Relaxed surfaces of Fe5Ge (P-3m1)

Miller indices refer to the conventional cell with roughly a = 4.0 Å, c = 5.0 Å. A slab's termination, or an adsorbate's site, needn't be the most stable one. Unless it was free, the lattice is the bulk crystal's, which may come from another functional.

A (11-20) slab (25 Fe and 5 Ge atoms, net moment 61.3 μB), relaxed in RPBE:
30
Lattice="5.0485 0 0 0 7.0874 0 0 0 22.3238" pbc="T T F"
Ge 2.524 3.544 6.876
Fe 0.916 1.203 7.109
Fe 3.499 1.225 7.076
Fe 0 3.544 7.126
Fe 1.549 5.863 7.076
Fe 4.132 5.884 7.109
Fe 0 0 9.082
Ge 2.524 0 9.114
Fe 1.649 2.376 9.092
Fe 4.2 2.367 9.132
Fe 0.849 4.721 9.132
Fe 3.399 4.711 9.092
Fe 0.865 1.185 11.162
Fe 3.434 1.175 11.162
Fe 0 3.544 11.162
Ge 2.524 3.544 11.162
Fe 1.615 5.912 11.162
Fe 4.183 5.903 11.162
Fe 0 0 13.242
Ge 2.524 0 13.21
Fe 1.649 2.376 13.232
Fe 4.2 2.367 13.192
Fe 0.849 4.721 13.192
Fe 3.399 4.711 13.232
Fe 0.916 1.203 15.215
Fe 3.499 1.225 15.247
Fe 0 3.544 15.198
Fe 1.549 5.863 15.247
Fe 4.132 5.884 15.215
Ge 2.524 3.544 15.447

A (11-20) slab with O added as an adsorbate (50 Fe, 10 Ge and 1 O atoms, net moment 122.3 μB), relaxed in RPBE with the first 36 atoms held:
61
Lattice="5.0485 7.0874 0 -5.0485 7.0874 0 0 0 22.3238" pbc="T T F"
Ge -2.524 3.544 5.626
Ge 2.524 3.544 5.626
Fe -3.499 5.863 5.826
Fe 1.549 5.863 5.826
Fe -1.549 8.312 5.826
Fe 3.499 8.312 5.826
Fe 0 3.544 5.876
Fe -0.916 5.884 5.859
Fe 4.132 5.884 5.859
Fe -4.132 8.291 5.859
Fe 0.916 8.291 5.859
Fe 0 10.631 5.876
Fe 0 0 7.832
Fe 1.649 2.376 7.842
Fe -1.649 4.711 7.842
Fe 0 7.087 7.832
Fe 1.649 9.463 7.842
Fe -1.649 11.799 7.842
Fe -0.849 2.367 7.882
Fe 0.849 4.721 7.882
Ge -2.524 7.087 7.864
Ge 2.524 7.087 7.864
Fe -0.849 9.454 7.882
Fe 0.849 11.808 7.882
Ge -2.524 3.544 9.912
Fe 0 3.544 9.912
Ge 2.524 3.544 9.912
Fe -3.434 5.912 9.912
Fe -0.865 5.903 9.912
Fe 1.615 5.912 9.912
Fe 4.183 5.903 9.912
Fe -4.183 8.272 9.912
Fe -1.615 8.262 9.912
Fe 0.865 8.272 9.912
Fe 3.434 8.262 9.912
Fe 0 10.631 9.912
Ge -2.524 7.087 11.891
Fe -0.843 9.461 11.936
Fe 0.843 11.801 11.936
Fe -0.839 2.366 11.952
Fe 1.652 2.363 12.013
Fe -1.652 4.724 12.013
Fe 0.839 4.721 11.952
Fe -5.033 7.092 12.011
Fe -0.016 7.083 12.011
Ge 2.524 7.087 11.96
Fe 1.655 9.465 11.963
Fe -1.655 11.797 11.963
Fe 4.114 5.881 13.943
Fe 0.935 8.294 13.943
Fe 0 10.631 13.94
Fe 0 3.544 13.96
Fe -3.55 5.755 14.04
Fe -0.951 5.911 14.046
Fe 1.522 5.877 13.996
Fe -4.097 8.263 14.046
Fe 3.526 8.297 13.996
Fe -1.499 8.42 14.04
Ge 2.529 3.606 14.171
Ge 2.52 10.568 14.171
O -2.524 7.087 14.96

A (11-20) slab with O added as an adsorbate (50 Fe, 10 Ge and 1 O atoms, net moment 122.3 μB), relaxed in RPBE with the first 36 atoms held:
61
Lattice="5.0485 7.0874 0 -5.0485 7.0874 0 0 0 22.3238" pbc="T T F"
Ge -2.524 3.544 5.626
Ge 2.524 3.544 5.626
Fe -3.499 5.863 5.826
Fe 1.549 5.863 5.826
Fe -1.549 8.312 5.826
Fe 3.499 8.312 5.826
Fe 0 3.544 5.876
Fe -0.916 5.884 5.859
Fe 4.132 5.884 5.859
Fe -4.132 8.291 5.859
Fe 0.916 8.291 5.859
Fe 0 10.631 5.876
Fe 0 0 7.832
Fe 1.649 2.376 7.842
Fe -1.649 4.711 7.842
Fe 0 7.087 7.832
Fe 1.649 9.463 7.842
Fe -1.649 11.799 7.842
Fe -0.849 2.367 7.882
Fe 0.849 4.721 7.882
Ge -2.524 7.087 7.864
Ge 2.524 7.087 7.864
Fe -0.849 9.454 7.882
Fe 0.849 11.808 7.882
Ge -2.524 3.544 9.912
Fe 0 3.544 9.912
Ge 2.524 3.544 9.912
Fe -3.434 5.912 9.912
Fe -0.865 5.903 9.912
Fe 1.615 5.912 9.912
Fe 4.183 5.903 9.912
Fe -4.183 8.272 9.912
Fe -1.615 8.262 9.912
Fe 0.865 8.272 9.912
Fe 3.434 8.262 9.912
Fe 0 10.631 9.912
Fe 0.838 4.718 11.933
Fe -0.84 9.458 11.931
Fe -0.001 0.001 11.957
Fe -0.849 2.356 11.961
Fe 1.658 2.376 11.967
Fe -1.658 4.71 11.977
Ge -2.539 7.081 11.982
Fe -0.001 7.087 11.993
Ge 2.538 7.094 11.983
Fe 1.656 9.466 11.976
Fe -1.66 11.799 11.969
Fe 0.848 11.82 11.962
Fe -0.006 3.563 13.943
Fe -0.004 10.612 13.942
Fe 4.06 5.824 13.984
Fe -0.968 5.876 13.955
Fe 1.506 5.854 13.985
Fe -1.51 8.324 13.984
Fe 0.964 8.301 13.954
Fe -4.062 8.354 13.985
Fe -3.564 5.88 14.125
Fe 3.562 8.301 14.125
Ge 2.518 3.545 14.154
Ge 2.519 10.63 14.162
O -5.046 7.086 15.034

A (11-20) slab (50 Fe and 10 Ge atoms, net moment 122.1 μB), relaxed in RPBE with the first 36 atoms held:
60
Lattice="5.0485 7.0874 0 -5.0485 7.0874 0 0 0 22.3238" pbc="T T F"
Ge -2.524 3.544 5.626
Ge 2.524 3.544 5.626
Fe -3.499 5.863 5.826
Fe 1.549 5.863 5.826
Fe -1.549 8.312 5.826
Fe 3.499 8.312 5.826
Fe 0 3.544 5.876
Fe -0.916 5.884 5.859
Fe 4.132 5.884 5.859
Fe -4.132 8.291 5.859
Fe 0.916 8.291 5.859
Fe 0 10.631 5.876
Fe 0 0 7.832
Fe 1.649 2.376 7.842
Fe -1.649 4.711 7.842
Fe 0 7.087 7.832
Fe 1.649 9.463 7.842
Fe -1.649 11.799 7.842
Fe -0.849 2.367 7.882
Fe 0.849 4.721 7.882
Ge -2.524 7.087 7.864
Ge 2.524 7.087 7.864
Fe -0.849 9.454 7.882
Fe 0.849 11.808 7.882
Ge -2.524 3.544 9.912
Fe 0 3.544 9.912
Ge 2.524 3.544 9.912
Fe -3.434 5.912 9.912
Fe -0.865 5.903 9.912
Fe 1.615 5.912 9.912
Fe 4.183 5.903 9.912
Fe -4.183 8.272 9.912
Fe -1.615 8.262 9.912
Fe 0.865 8.272 9.912
Fe 3.434 8.262 9.912
Fe 0 10.631 9.912
Fe -0.849 2.366 11.94
Fe 0.849 4.721 11.94
Fe -0.849 9.453 11.939
Fe 0.849 11.809 11.939
Fe 0.001 0 11.984
Fe 1.648 2.378 11.982
Fe -1.648 4.709 11.982
Ge -2.524 7.087 11.958
Fe -0.001 7.087 11.984
Ge 2.524 7.087 11.956
Fe 1.649 9.467 11.98
Fe -1.649 11.796 11.98
Fe 0 3.544 13.938
Fe 0 10.631 13.939
Fe -3.495 5.857 13.992
Fe -0.911 5.887 13.958
Fe 1.554 5.863 13.992
Fe 4.139 5.884 13.955
Fe -4.138 8.288 13.958
Fe -1.554 8.318 13.992
Fe 0.91 8.291 13.955
Fe 3.495 8.312 13.992
Ge 2.524 3.547 14.198
Ge 2.525 10.628 14.198
